Relaxed surfaces of IrNiP (P4/nmm)

Miller indices refer to the conventional cell with roughly a = 3.8 Å, c = 5.3 Å. A slab's termination, or an adsorbate's site, needn't be the most stable one. Unless it was free, the lattice is the bulk crystal's, which may come from another functional.

A (111) slab with H added as an adsorbate (1 H, 16 Ir, 16 Ni and 16 P atoms), relaxed in RPBE with the first 26 atoms held:
49
Lattice="6.6353 0 0 2.0038 10.0735 0 0 0 24.1658" pbc="T T F"
P 5.37 0.771 6.583
P 3.054 5.808 6.583
Ni 0.764 1.424 6.945
Ni 5.084 6.46 6.945
Ir 1.959 3.85 7.14
Ir 6.279 8.887 7.14
Ir 3.292 1.46 7.203
Ir 7.612 6.497 7.203
P 6.383 4.512 7.654
P 4.067 9.549 7.654
Ni 5.407 2.454 8.366
Ni 3.091 7.491 8.366
Ni 4.092 4.859 8.504
Ni 8.411 9.895 8.504
P 3.127 2.922 8.995
P 7.447 7.958 8.995
Ir 1.949 0.903 9.576
Ir 0.842 3.448 9.603
Ir 6.269 5.939 9.576
Ir 5.162 8.485 9.603
P 6.352 1.409 10.235
P 4.036 6.446 10.235
Ni 4.151 1.914 10.804
Ni 1.835 6.951 10.804
Ni 3.019 4.433 10.862
Ni 7.338 9.469 10.862
P 7.457 4.939 11.432
P 5.136 9.975 11.426
Ir 4.005 7.937 12.048
Ir 0.9 0.414 12.08
Ir 6.328 2.906 12.08
Ir 5.212 5.438 12.097
P 4.058 3.434 12.72
P 1.723 8.47 12.654
Ni 7.386 6.541 13.14
Ni 3.092 1.469 13.152
Ni 1.803 3.883 13.281
Ni 6.061 8.924 13.306
P 0.8 1.835 14.018
P 5.102 6.878 13.998
Ir 8.184 9.927 14.439
Ir 2.888 7.531 14.499
Ir 5.213 2.446 14.585
Ir 3.879 4.908 14.555
Ni 6.445 4.871 14.636
Ni 4.062 9.989 14.752
P 4.101 0.49 15.104
P 1.782 5.595 15.073
H 4.596 3.711 15.679

A (111) slab with S added as an adsorbate (16 Ir, 16 Ni, 16 P and 1 S atoms), relaxed in RPBE with the first 26 atoms held:
49
Lattice="6.6353 0 0 2.0038 10.0735 0 0 0 24.1658" pbc="T T F"
P 5.37 0.771 6.583
P 3.054 5.808 6.583
Ni 0.764 1.424 6.945
Ni 5.084 6.46 6.945
Ir 1.959 3.85 7.14
Ir 6.279 8.887 7.14
Ir 3.292 1.46 7.203
Ir 7.612 6.497 7.203
P 6.383 4.512 7.654
P 4.067 9.549 7.654
Ni 5.407 2.454 8.366
Ni 3.091 7.491 8.366
Ni 4.092 4.859 8.504
Ni 8.411 9.895 8.504
P 3.127 2.922 8.995
P 7.447 7.958 8.995
Ir 1.949 0.903 9.576
Ir 0.842 3.448 9.603
Ir 6.269 5.939 9.576
Ir 5.162 8.485 9.603
P 6.352 1.409 10.235
P 4.036 6.446 10.235
Ni 4.151 1.914 10.804
Ni 1.835 6.951 10.804
Ni 3.019 4.433 10.862
Ni 7.338 9.469 10.862
P 7.442 4.933 11.447
P 5.144 9.981 11.415
Ir 4.004 7.944 12.04
Ir 0.915 0.413 12.069
Ir 6.319 2.896 12.093
Ir 5.184 5.439 12.101
P 1.712 8.446 12.642
P 4.068 3.452 12.722
Ni 3.144 1.48 13.139
Ni 7.367 6.486 13.204
Ni 1.831 3.919 13.283
Ni 6.083 8.946 13.277
P 0.843 1.834 13.987
P 5.116 6.931 13.972
Ir 8.215 9.933 14.413
Ir 2.901 7.545 14.492
Ir 5.243 2.457 14.645
Ir 3.919 4.896 14.619
Ni 4.097 10 14.743
P 1.806 5.576 15.043
P 4.133 0.492 15.077
Ni 6.339 5.393 15.208
S 5.15 3.989 16.385

A (111) slab (16 Ir, 16 Ni and 16 P atoms), relaxed in RPBE with the first 26 atoms held:
48
Lattice="6.6353 0 0 2.0038 10.0735 0 0 0 24.1658" pbc="T T F"
P 5.37 0.771 6.583
P 3.054 5.808 6.583
Ni 0.764 1.424 6.945
Ni 5.084 6.46 6.945
Ir 1.959 3.85 7.14
Ir 6.279 8.887 7.14
Ir 3.292 1.46 7.203
Ir 7.612 6.497 7.203
P 6.383 4.512 7.654
P 4.067 9.549 7.654
Ni 5.407 2.454 8.366
Ni 3.091 7.491 8.366
Ni 4.092 4.859 8.504
Ni 8.411 9.895 8.504
P 3.127 2.922 8.995
P 7.447 7.958 8.995
Ir 1.949 0.903 9.576
Ir 0.842 3.448 9.603
Ir 6.269 5.939 9.576
Ir 5.162 8.485 9.603
P 6.352 1.409 10.235
P 4.036 6.446 10.235
Ni 4.151 1.914 10.804
Ni 1.835 6.951 10.804
Ni 3.019 4.433 10.862
Ni 7.338 9.469 10.862
P 7.45 4.937 11.429
P 5.136 9.976 11.43
Ir 0.9 0.409 12.088
Ir 6.326 2.9 12.062
Ir 5.218 5.446 12.089
Ir 4.012 7.938 12.063
P 4.042 3.428 12.675
P 1.727 8.462 12.673
Ni 3.072 1.492 13.166
Ni 7.403 6.515 13.158
Ni 1.761 3.898 13.304
Ni 6.087 8.928 13.301
P 0.787 1.838 14.008
P 5.106 6.873 14.013
Ir 5.212 2.502 14.526
Ir 3.875 4.891 14.465
Ir 2.893 7.537 14.527
Ir 8.203 9.928 14.465
Ni 6.403 4.934 14.733
Ni 4.1 9.948 14.721
P 4.121 0.542 15.084
P 1.8 5.58 15.09
